Relaxed structures from a DFT study of CH2C(CH)CH adsorbed on Si-terminated hexagonal MoSi2(10-11)

They can include metastable forms and reference structures, such as a clean host or a free molecule. Learned potentials proposed many of the starting structures, and made any amorphous part.

A slab (C4H4Mo18Si42), relaxed in rev-vdW-DF2 with the first 27 atoms held:
68
Lattice="10.3614 0 0 -1.1248 10.3002 0 0 0 22.5" pbc="T T F"
Si 4.466 0.665 6
Si 9.451 2.389 6.018
Si 7.545 4.098 6
Si 2.169 5.822 6.018
Si 0.262 7.532 6
Si 5.248 9.255 6.018
Si 1.502 1.751 6.596
Si 4.58 5.184 6.596
Si 7.659 8.617 6.596
Si 7.383 1.099 7.139
Mo 5.476 2.832 7.148
Si 0.1 4.532 7.139
Mo 8.555 6.265 7.148
Si 3.179 7.965 7.139
Mo 1.273 9.699 7.148
Mo 9.818 0.487 7.717
Mo 2.536 3.92 7.717
Mo 5.614 7.354 7.717
Si 3.408 1.566 8.296
Mo 8.417 3.292 8.287
Si 6.487 4.999 8.296
Mo 1.134 6.726 8.287
Si -0.796 8.433 8.296
Mo 4.213 10.159 8.287
Si 0.491 2.657 8.839
Si 3.57 6.09 8.839
Si 6.649 9.524 8.839
Si 1.384 0.367 9.371
Si 6.367 2.099 9.417
Si 4.47 3.805 9.357
Si 9.429 5.543 9.449
Si 7.54 7.243 9.356
Si 2.15 8.96 9.427
Si 8.759 1.501 10.138
Si 1.469 4.915 10.068
Si 4.562 8.353 10.088
Mo 2.338 2.549 10.464
Mo 5.428 5.988 10.493
Mo 8.499 9.424 10.462
Si 4.27 0.827 10.562
Si 7.331 4.248 10.57
Si 0.056 7.655 10.653
Mo 6.708 0.216 11.212
Mo 9.795 3.645 11.182
Mo 2.514 7.072 11.181
Mo 5.224 3.059 11.587
Mo 8.33 6.522 11.59
Mo 1.053 9.905 11.603
Si 0.311 1.256 11.846
Si 3.336 4.719 11.82
Si 6.453 8.166 11.823
Si 3.463 9.31 12.241
Si 7.557 2.463 12.378
Si 0.418 5.812 12.46
Si 8.796 0.039 12.823
Si 3.233 1.693 12.805
Si 1.53 3.411 12.776
Si 4.515 6.934 12.827
Si 9.349 8.622 12.799
Si 5.893 5.019 12.948
C 8.837 3.459 13.309
C 7.53 5.625 13.639
C 8.717 4.865 13.707
H 9.507 2.897 13.969
C -0.372 5.514 14.24
H 7.503 6.52 14.268
H -0.577 6.456 14.767
H 0.217 4.836 14.875

A slab (C4H4Mo18Si42), relaxed in rev-vdW-DF2 with the first 27 atoms held:
68
Lattice="10.3614 0 0 -1.1248 10.3002 0 0 0 22.5" pbc="T T F"
Si 4.466 0.665 6
Si 9.451 2.389 6.018
Si 7.545 4.098 6
Si 2.169 5.822 6.018
Si 0.262 7.532 6
Si 5.248 9.255 6.018
Si 1.502 1.751 6.596
Si 4.58 5.184 6.596
Si 7.659 8.617 6.596
Si 7.383 1.099 7.139
Mo 5.476 2.832 7.148
Si 0.1 4.532 7.139
Mo 8.555 6.265 7.148
Si 3.179 7.965 7.139
Mo 1.273 9.699 7.148
Mo 9.818 0.487 7.717
Mo 2.536 3.92 7.717
Mo 5.614 7.354 7.717
Si 3.408 1.566 8.296
Mo 8.417 3.292 8.287
Si 6.487 4.999 8.296
Mo 1.134 6.726 8.287
Si -0.796 8.433 8.296
Mo 4.213 10.159 8.287
Si 0.491 2.657 8.839
Si 3.57 6.09 8.839
Si 6.649 9.524 8.839
Si 1.389 0.372 9.355
Si 6.357 2.097 9.419
Si 4.466 3.802 9.363
Si 9.454 5.519 9.41
Si 7.565 7.225 9.363
Si 2.155 8.962 9.418
Si 8.758 1.48 10.073
Si 1.499 4.918 10.073
Si 4.538 8.363 10.139
Mo 2.34 2.559 10.46
Mo 5.427 5.998 10.487
Si 0.124 7.676 10.514
Si 4.25 0.806 10.589
Si 7.362 4.253 10.553
Mo 8.442 9.397 10.612
Mo 6.677 0.237 11.146
Mo 9.795 3.64 11.149
Mo 2.576 7.043 11.271
Mo 5.254 3.041 11.581
Mo 8.394 6.418 11.583
Mo 1.04 9.918 11.578
Si 6.498 8.094 11.701
Si 0.364 1.305 11.848
Si 3.366 4.644 11.811
Si 7.657 2.463 12.249
Si 0.443 5.802 12.243
Si 3.312 9.266 12.358
Si -0.674 8.375 12.722
Si 8.722 0.337 12.8
Si 3.155 1.754 12.803
Si 6.304 5.041 12.786
Si 1.441 3.446 12.851
Si 4.58 6.749 12.898
C 4.654 10.094 13.341
C 5.907 7.993 13.566
H 5.557 0.77 13.781
C 5.744 9.374 13.897
H 6.653 7.464 14.167
C 6.891 10.052 14.536
H 7.775 0.665 15.096
H 7.551 9.386 15.104

A slab (C4H4Mo18Si42), relaxed in rev-vdW-DF2 with the first 27 atoms held:
68
Lattice="10.3614 0 0 -1.1248 10.3002 0 0 0 22.5" pbc="T T F"
Si 4.466 0.665 6
Si 9.451 2.389 6.018
Si 7.545 4.098 6
Si 2.169 5.822 6.018
Si 0.262 7.532 6
Si 5.248 9.255 6.018
Si 1.502 1.751 6.596
Si 4.58 5.184 6.596
Si 7.659 8.617 6.596
Si 7.383 1.099 7.139
Mo 5.476 2.832 7.148
Si 0.1 4.532 7.139
Mo 8.555 6.265 7.148
Si 3.179 7.965 7.139
Mo 1.273 9.699 7.148
Mo 9.818 0.487 7.717
Mo 2.536 3.92 7.717
Mo 5.614 7.354 7.717
Si 3.408 1.566 8.296
Mo 8.417 3.292 8.287
Si 6.487 4.999 8.296
Mo 1.134 6.726 8.287
Si -0.796 8.433 8.296
Mo 4.213 10.159 8.287
Si 0.491 2.657 8.839
Si 3.57 6.09 8.839
Si 6.649 9.524 8.839
Si 1.382 0.368 9.373
Si 6.367 2.093 9.411
Si 4.473 3.806 9.355
Si 9.428 5.549 9.44
Si 7.542 7.252 9.354
Si 2.152 8.958 9.425
Si 1.467 4.907 10.032
Si 8.754 1.5 10.138
Si 4.575 8.343 10.09
Mo 2.333 2.554 10.479
Mo 5.466 5.978 10.527
Mo 8.492 9.431 10.461
Si 4.266 0.819 10.556
Si 7.328 4.245 10.588
Si 0.049 7.658 10.642
Mo 9.792 3.65 11.136
Mo 6.706 0.202 11.216
Mo 2.508 7.06 11.163
Mo 5.208 3.039 11.575
Mo 8.382 6.487 11.636
Mo 1.056 9.902 11.603
Si 3.314 4.695 11.815
Si 6.49 8.146 11.848
Si 0.317 1.27 11.869
Si 3.458 9.3 12.235
Si 7.549 2.468 12.361
Si 0.501 5.746 12.361
Si 8.761 0.078 12.82
Si 3.223 1.685 12.805
Si 1.493 3.413 12.833
Si 4.461 6.938 12.829
Si 9.334 8.699 12.777
Si 5.724 4.958 13.013
C 8.79 3.585 13.208
C 8.449 4.991 13.606
C 9.488 5.971 13.642
H 9.434 3.102 13.96
C 7.151 5.222 14.319
H 9.5 6.707 14.453
H 7.072 6.231 14.748
H 6.962 4.463 15.1
